Relaxed structures from a DFT study of the asymmetric 48.6° grain boundary (2 -5 0)/(-14 -1 8) (Σ87) in fluorite CoSi2

They can include metastable forms and reference structures, such as a clean host or a free molecule. Learned potentials proposed many of the starting structures, and made any amorphous part.

A form of the boundary (195 Co and 390 Si atoms), relaxed in r2SCAN:
585
Lattice="15.9466 0 -0.0034 7.9733 14.3125 -0.0093 -0.9373 0.3688 32.5236" pbc="T T T"
Co 0 0 0
Co 10.641 0.029 0.101
Si 3.977 4.225 0.217
Si 14.589 4.169 0.204
Si 17.252 4.198 0.184
Si 6.664 4.218 0.252
Si 9.32 4.216 0.264
Si 11.951 4.196 0.262
Co 5.333 8.384 0.513
Co 10.641 8.381 0.506
Co 15.928 8.383 0.501
Si 17.307 12.53 0.709
Si 11.967 12.576 0.73
Si 14.591 12.559 0.688
Si 9.325 12.59 0.756
Si 19.943 12.598 0.832
Co 2.615 2.441 0.877
Si 22.597 12.614 0.852
Co 13.26 2.447 1.013
Co 8.005 2.49 1.02
Si 11.949 6.637 1.241
Si 3.978 6.675 1.226
Si 6.683 6.682 1.246
Si 14.596 6.661 1.223
Si 17.278 6.673 1.231
Si 9.31 6.651 1.26
Co 13.292 10.839 1.49
Co 18.609 10.82 1.465
Co 7.979 10.868 1.544
Si 3.958 0.721 1.596
Si 6.686 0.701 1.583
Si 1.319 0.734 1.715
Si 14.609 0.736 1.734
Si 9.328 0.774 1.816
Si 11.924 0.761 1.858
Co 15.909 4.927 1.915
Co 10.633 4.909 2.033
Co 5.342 4.976 1.985
Si 9.307 9.12 2.232
Si 11.972 9.109 2.217
Si 14.618 9.101 2.249
Si 17.271 9.111 2.231
Si 6.645 9.124 2.28
Si 19.955 9.123 2.256
Co 15.977 13.278 2.369
Si 3.994 3.214 2.52
Co 10.667 13.331 2.519
Si 17.216 3.177 2.591
Co 21.232 13.364 2.602
Si 14.6 3.205 2.719
Si 6.678 3.251 2.698
Si 9.301 3.195 2.793
Si 11.953 3.178 2.78
Co 7.994 7.377 3.023
Co 13.266 7.367 2.972
Co 18.624 7.419 3.009
Co 5.331 1.485 3.235
Si 14.672 11.544 3.168
Si 17.282 11.54 3.189
Si 9.294 11.634 3.236
Si 12.033 11.624 3.223
Si 19.924 11.559 3.215
Si 6.643 11.603 3.271
Co 15.915 1.466 3.504
Si 17.228 5.696 3.614
Co 10.614 1.484 3.705
Si 14.592 5.622 3.678
Si 4.046 5.749 3.694
Si 6.664 5.658 3.75
Si 9.32 5.627 3.767
Si 11.963 5.629 3.773
Co 10.662 9.893 3.937
Si 14.547 14.058 3.882
Co 15.962 9.823 4.018
Co 21.235 9.86 4.041
Si 17.251 13.96 4.146
Co 2.65 3.995 4.186
Si 12.026 14.107 4.167
Si 9.382 14.153 4.164
Si 22.522 14.122 4.262
Si 19.927 14.063 4.394
Co 13.298 3.894 4.509
Co 7.969 3.874 4.565
Si 14.64 8.043 4.689
Si 6.64 8.128 4.73
Si 11.933 8.091 4.679
Si 17.289 8.092 4.74
Si 9.34 8.165 4.693
Si 4 2.304 4.807
Si 19.925 8.108 4.841
Co 18.607 12.246 4.922
Co 13.511 12.404 5.025
Co 7.962 12.488 5.016
Si 6.556 2.086 5.055
Si 1.391 2.261 5.057
Si 9.06 1.918 5.313
Si 14.612 2.172 5.271
Si 11.96 2.223 5.407
Co 15.928 6.29 5.417
Si 12.093 10.593 5.543
Co 10.683 6.326 5.602
Co 5.373 6.355 5.603
Si 9.269 10.664 5.585
Si 6.602 10.678 5.706
Si 14.695 10.545 5.753
Si 17.317 10.465 5.79
Co 15.608 14.371 5.772
Si 3.995 4.577 5.903
Si 19.921 10.501 5.89
Co 2.978 0.819 6.037
Si 17.306 4.594 6.003
Si 6.525 4.44 6.118
Si 12.037 4.56 6.33
Si 14.67 4.575 6.25
Si 9.161 4.789 6.286
Co 13.288 8.71 6.431
Co 7.937 8.971 6.407
Co 13.085 0.576 6.491
Si 17.1 12.861 6.455
Si 12.046 13.146 6.54
Si 9.472 13.365 6.459
Co 18.561 8.727 6.629
Si 22.464 13.076 6.631
Si 19.758 12.912 6.741
Co 5.055 2.646 6.757
Co 16.047 2.862 6.992
Si 17.425 6.853 6.984
Si 9.191 7.165 6.978
Co 10.659 11.482 7.128
Si 14.539 12.801 7.068
Si 14.713 6.999 7.24
Si 4.005 6.965 7.337
Si 6.584 7.23 7.324
Si 6.947 1.263 7.419
Si 12.085 6.901 7.393
Si 15.401 0.829 7.463
Si 2.403 2.759 7.477
Si 9.462 2.789 7.514
Co 21.334 11.454 7.586
Co 16.129 11.202 7.717
Co 11.716 2.683 7.847
Co 2.891 4.968 7.772
Si 11.814 9.698 7.779
Si 14.736 9.388 7.93
Co 5.531 5.089 8.021
Co 1.583 0.762 8.06
Si 6.545 9.58 8.053
Co 13.405 5.055 8.173
Si 9.03 10.445 8.237
Si 3.985 0.682 8.321
Si 11.863 0.497 8.482
Si 13.825 2.327 8.542
Co 16.512 8.163 8.604
Si 18.017 12.501 8.587
Co 8.505 8.34 8.748
Si 10.26 12.996 8.714
Si 15.566 4.298 8.768
Co 12.545 12.73 8.788
Si 5.73 2.77 8.884
Si 7.596 4.45 8.863
Co 22.018 14.201 8.9
Si 18.988 8.549 8.99
Co 7.949 2.197 9.159
Si 17.262 5.937 9.183
Si 9.296 6.238 9.243
Si 10.793 8.273 9.319
Co 5.49 7.964 9.391
Si 20.552 10.255 9.381
Si 6.668 12.081 9.48
Si 14.775 12.29 9.461
Co 11.492 6.154 9.576
Si 12.964 10.548 9.602
Si 10.231 1.963 9.734
Si 3.789 4.146 9.719
Si 8.269 14.154 9.734
Si 16.375 14.374 9.766
Si 2.162 1.781 9.89
Si 11.864 3.895 9.878
Co 15.164 10.085 9.952
Co 8.856 11.923 10.085
Si 5.766 5.8 10.219
Co 18.542 14.017 10.158
Si 13.627 5.864 10.268
Co 4.346 1.861 10.394
Co 14.132 3.617 10.391
Si 15.475 7.889 10.502
Si 17.293 9.854 10.525
Si 7.466 7.709 10.57
Si 9.244 9.73 10.636
Si 11.105 11.81 10.724
Si 19.001 11.821 10.739
Co 17.764 7.622 10.756
Si 20.767 13.727 10.8
Si 12.825 13.868 10.793
Si 14.511 1.346 10.887
Co 7.937 5.52 10.862
Si 6.604 1.475 10.995
Co 11.513 9.58 11.096
Si 8.407 3.327 11.185
Si 16.208 3.363 11.182
Co 21.192 11.47 11.19
Si 10.215 5.347 11.374
Si 18.115 5.505 11.425
Si 4.018 7.354 11.352
Co 15.029 13.56 11.354
Si 11.926 7.344 11.514
Co 0.816 1.183 11.558
Si 5.732 9.267 11.582
Co 10.629 3.114 11.66
Co 2.523 3.184 11.655
Si 13.74 9.334 11.686
Co 4.312 5.068 11.819
Si 7.467 11.245 11.843
Si 15.477 11.33 11.869
Co 14.169 7.067 12.03
Si 9.268 13.24 12
Si 17.249 13.29 12.002
Si 3.076 0.857 12.136
Si 11.043 0.899 12.111
Si 12.833 2.892 12.231
Co 7.908 9.031 12.303
Si 4.93 2.908 12.355
Si 14.562 4.833 12.447
Co 17.709 11.05 12.387
Si 6.568 4.834 12.529
Co 11.514 13.028 12.545
Si 16.387 6.862 12.645
Co 13.262 0.654 12.651
Si 8.406 6.806 12.729
Si 18.135 8.802 12.764
Co 7.087 2.623 12.91
Si 10.164 8.822 12.864
Co 16.809 4.598 13.001
Si 11.931 10.802 13.023
Si 19.914 10.777 13.007
Si 21.661 12.734 13.101
Si 13.719 12.784 13.123
Co 10.621 6.599 13.24
Si 7.511 0.416 13.311
Si 15.445 0.418 13.318
Co 4.41 8.54 13.287
Si 9.31 2.395 13.448
Si 1.213 2.364 13.53
Si 11.053 4.351 13.602
Co 14.148 10.553 13.567
Si 3.071 4.446 13.707
Co 7.937 12.52 13.686
Si 4.818 6.332 13.765
Si 12.834 6.343 13.796
Co 9.734 0.177 13.872
Co 3.463 2.207 13.946
Si 6.592 8.307 14.013
Si 14.584 8.323 13.963
Si 16.375 10.307 14.123
Co 13.265 4.098 14.159
Si 8.38 10.302 14.157
Si 10.166 12.284 14.288
Si 18.143 12.275 14.296
Co 7.016 6.079 14.39
Si 19.923 14.241 14.427
Si 11.929 14.269 14.45
Co 16.81 8.075 14.501
Si 5.701 1.903 14.617
Si 13.678 1.875 14.587
Co 10.599 10.069 14.738
Si 7.504 3.869 14.801
Si 15.466 3.874 14.771
Si 17.239 5.859 14.934
Co 20.356 12.019 14.869
Si 9.262 5.844 14.961
Co 14.141 14.005 15.025
Si 11.055 7.838 15.127
Si 19.031 7.83 15.069
Co 15.883 1.653 15.216
Si 20.79 9.776 15.239
Co 9.724 3.628 15.338
Si 12.818 9.799 15.293
Si 6.626 11.768 15.432
Si 14.596 11.789 15.453
Co 3.51 5.628 15.552
Si 8.394 13.752 15.589
Si 16.361 13.755 15.595
Co 13.274 7.57 15.681
Si 2.178 1.426 15.758
Si 10.163 1.409 15.763
Si 3.944 3.385 15.928
Si 11.94 3.356 15.898
Co 7.054 9.55 15.887
Co 16.825 11.543 16.015
Si 13.703 5.345 16.062
Si 5.714 5.352 16.137
Si 15.488 7.345 16.249
Co 10.605 13.532 16.177
Co 12.378 1.149 16.334
Si 7.495 7.336 16.262
Si 9.279 9.337 16.449
Si 17.268 9.329 16.374
Co 6.157 3.139 16.496
Co 15.929 5.131 16.624
Si 11.042 11.325 16.613
Si 19.039 11.297 16.583
Si 12.82 13.272 16.748
Co 9.708 7.112 16.83
Si 20.804 13.255 16.753
Si 6.622 0.926 16.916
Si 14.589 0.929 16.922
Co 19.473 9.053 16.959
Si 8.387 2.893 17.058
Si 16.357 2.913 17.079
Si 10.165 4.882 17.218
Co 13.259 11.054 17.173
Si 2.193 4.905 17.272
Co 7.099 13.028 17.295
Si 11.928 6.843 17.384
Si 3.952 6.851 17.442
Co 8.842 0.676 17.486
Co 2.627 2.662 17.642
Si 5.743 8.823 17.577
Si 13.721 8.837 17.55
Si 7.517 10.807 17.74
Si 15.478 10.812 17.71
Co 12.384 4.612 17.773
Si 9.305 12.807 17.923
Si 17.281 12.778 17.894
Co 6.172 6.606 18.009
Si 3.06 0.441 18.084
Si 11.053 0.412 18.061
Co 15.967 8.602 18.121
Si 4.839 2.406 18.215
Si 12.817 2.398 18.223
Si 6.608 4.374 18.388
Si 14.602 4.38 18.354
Co 9.717 10.584 18.352
Si 8.399 6.358 18.548
Si 16.39 6.374 18.498
Co 19.519 12.474 18.565
Co 13.249 14.504 18.638
Si 10.148 8.338 18.715
Si 18.165 8.349 18.746
Co 15.046 2.161 18.825
Si 19.912 10.236 18.804
Co 8.834 4.128 18.944
Si 11.929 10.331 18.909
Si 21.769 12.317 18.981
Si 13.673 12.286 19.063
Co 18.572 6.141 19.224
Si 7.537 14.263 19.193
Si 15.472 14.265 19.2
Co 12.361 8.083 19.271
Si 1.322 1.947 19.41
Si 9.264 1.898 19.388
Si 3.068 3.904 19.504
Si 11.052 3.88 19.488
Co 6.174 10.084 19.51
Si 12.819 5.859 19.647
Co 15.896 12.058 19.601
Si 4.848 5.88 19.746
Si 14.576 7.876 19.782
Si 6.595 7.819 19.866
Co 9.721 14.027 19.86
Co 11.468 1.653 19.966
Si 16.415 9.847 19.982
Co 5.274 3.631 20.124
Si 8.421 9.848 20.064
Co 15.074 5.651 20.208
Si 18.052 11.773 20.156
Si 10.15 11.789 20.28
Si 11.94 13.783 20.4
Si 19.906 13.824 20.375
Si 5.734 1.391 20.509
Si 13.715 1.441 20.51
Co 8.813 7.615 20.481
Si 7.505 3.351 20.642
Si 15.516 3.436 20.668
Co 18.67 9.613 20.692
Si 9.242 5.347 20.825
Si 17.251 5.414 20.929
Co 20.459 11.497 20.856
Co 12.353 11.567 20.851
Si 11.057 7.337 20.997
Co 22.167 13.498 20.953
Si 4.867 9.176 21.086
Si 12.767 9.334 21.137
Co 7.954 1.121 21.157
Si 18.965 7.328 21.159
Co 1.79 3.211 21.321
Si 6.775 11.318 21.329
Si 14.575 11.355 21.326
Co 11.469 5.101 21.415
Si 16.379 13.207 21.515
Co 15.045 9.161 21.649
Si 8.471 13.335 21.624
Si 10.158 0.813 21.718
Si 2.216 0.954 21.711
Si 3.982 2.86 21.772
Si 11.878 2.871 21.787
Co 5.218 7.059 21.755
Si 13.739 4.951 21.875
Si 15.517 6.972 21.941
Si 5.689 4.827 21.986
Si 7.508 6.792 22.009
Co 8.85 11.065 22.12
Co 18.637 12.821 22.116
Si 9.356 8.817 22.243
Si 17.216 8.881 22.292
Co 4.441 0.664 22.352
Co 14.127 2.758 22.425
Co 7.818 4.596 22.559
Si 11.118 10.786 22.633
Si 20.82 12.901 22.621
Si 6.608 0.308 22.745
Si 14.714 0.527 22.777
Si 19.193 10.536 22.792
Si 12.752 12.718 22.777
Si 10.018 4.133 22.909
Co 11.49 8.527 22.935
Si 16.315 2.6 23.031
Si 8.207 2.391 23.05
Si 2.43 4.426 23.13
Co 17.493 6.718 23.12
Si 12.19 6.408 23.192
Si 13.687 8.443 23.268
Si 5.72 8.744 23.328
Co 15.034 12.484 23.352
Si 3.995 6.132 23.521
Co 0.964 0.48 23.611
Si 15.386 10.232 23.648
Si 17.253 11.911 23.627
Co 10.437 1.951 23.723
Si 7.416 10.383 23.743
Si 12.723 1.685 23.796
Co 14.477 6.341 23.763
Si 4.965 2.18 23.923
Co 6.471 6.518 23.907
Si 9.158 12.355 23.969
Si 11.12 14.185 24.029
Si 18.998 14 24.19
Si 13.953 4.237 24.273
Co 9.577 9.627 24.337
Si 16.438 5.101 24.458
Co 17.451 9.592 24.49
Co 21.4 13.92 24.451
Si 8.247 5.294 24.581
Si 11.169 4.983 24.732
Co 20.091 9.713 24.739
Co 11.267 11.998 24.664
Co 6.854 3.48 24.794
Co 1.649 3.227 24.925
Si 13.521 11.892 24.997
Si 20.579 11.922 25.034
Si 7.582 13.852 25.048
Si 10.897 7.781 25.118
Si 16.035 13.418 25.092
Si 16.399 7.452 25.187
Si 18.977 7.716 25.174
Si 8.269 7.682 25.271
Si 8.444 1.88 25.442
Co 12.324 3.199 25.383
Si 13.792 7.516 25.533
Si 5.558 7.828 25.527
Co 6.935 11.819 25.519
Si 3.225 1.769 25.77
Co 17.927 12.035 25.754
Si 0.518 1.605 25.88
Co 4.421 5.955 25.882
Si 10.937 1.535 25.971
Co 9.897 14.105 26.02
Si 13.51 1.317 26.052
Si 5.883 1.82 26.056
Co 15.045 5.71 26.104
Co 9.694 5.971 26.08
Si 13.821 9.892 26.225
Si 10.946 10.121 26.181
Si 8.313 10.106 26.261
Si 16.457 10.241 26.393
Si 5.676 10.087 26.508
Co 20.005 13.862 26.473
Si 3.062 4.181 26.621
Si 18.988 10.104 26.608
Co 7.374 0.31 26.739
Si 5.665 4.217 26.721
Si 16.381 4.004 26.805
Si 8.288 4.136 26.758
Si 13.714 4.017 26.926
Co 17.609 8.327 26.908
Co 12.299 8.356 26.909
Si 10.889 4.089 26.968
Co 7.055 8.391 27.094
Si 11.022 12.458 27.104
Si 8.37 12.51 27.239
Si 13.923 12.764 27.198
Co 15.02 2.193 27.495
Co 9.472 2.278 27.486
Si 21.592 12.42 27.454
Si 16.427 12.595 27.456
Co 4.376 2.435 27.589
Si 3.057 6.573 27.67
Si 18.983 12.377 27.704
Si 13.642 6.516 27.818
Si 5.693 6.59 27.771
Si 8.343 6.639 27.822
Si 11.049 6.59 27.832
Si 16.343 6.553 27.781
Co 15.014 10.807 27.946
Co 9.685 10.787 28.002
Si 3.055 0.618 28.116
Si 0.461 0.56 28.249
Si 13.6 0.529 28.347
Si 10.956 0.574 28.344
Co 20.333 10.686 28.325
Si 5.731 0.721 28.365
Co 1.748 4.821 28.47
Co 7.02 4.858 28.493
Si 8.436 0.623 28.628
Co 12.321 4.788 28.574
Si 11.02 9.052 28.738
Si 13.663 9.055 28.744
Si 18.937 8.932 28.817
Si 16.319 9.024 28.761
Si 8.391 9.059 28.833
Co 12.369 13.197 28.806
Si 5.754 8.986 28.897
Co 7.067 13.216 29.007
Si 16.34 3.078 29.24
Si 13.689 3.048 29.275
Si 3.058 3.122 29.296
Si 5.7 3.141 29.322
Si 8.311 3.137 29.343
Si 10.949 3.057 29.288
Co 17.652 13.197 29.276
Co 4.358 7.262 29.502
Co 9.717 7.315 29.539
Co 14.989 7.304 29.488
Si 11.029 11.504 29.731
Si 13.682 11.486 29.718
Si 16.305 11.43 29.813
Si 8.382 11.476 29.792
Co 1.751 1.317 29.909
Si 5.766 11.504 29.919
Co 12.315 1.35 29.992
Si 18.989 11.468 29.991
Co 7.006 1.403 30.142
Si 16.338 5.557 30.231
Si 3.027 5.558 30.255
Si 5.712 5.571 30.28
Si 8.365 5.581 30.262
Si 11.011 5.572 30.294
Si 13.676 5.562 30.278
Co 17.641 9.705 30.526
Co 12.35 9.772 30.478
Co 7.074 9.754 30.596
Si 11.058 13.92 30.653
Si 13.654 13.907 30.695
Si 8.373 13.946 30.777
Si 21.663 13.947 30.796
Si 16.296 13.981 30.928
Si 19.024 13.96 30.915
Co 9.691 3.843 31.021
Co 15.003 3.813 30.967
Co 4.374 3.861 31.046
Si 5.704 8.009 31.28
Si 8.386 8.021 31.287
Si 11.034 8.044 31.27
Si 13.673 8.03 31.251
Si 16.3 7.999 31.265
Si 19.005 8.006 31.285
Co 9.722 12.234 31.498
Co 14.977 12.191 31.491
Co 20.368 12.24 31.634
Si 0.386 2.067 31.658
Si 3.04 2.084 31.679
Si 8.391 2.122 31.823
Si 11.016 2.105 31.781
Si 13.658 2.092 31.754
Si 5.676 2.151 31.802
Co 7.055 6.298 32.009
Co 12.342 6.3 32.005
Co 17.649 6.297 31.998
Si 11.032 10.486 32.249
Si 13.663 10.465 32.246
Si 5.731 10.483 32.327
Si 8.394 10.512 32.307
Si 16.318 10.463 32.259
Si 19.005 10.456 32.294
Co 12.342 14.653 32.41
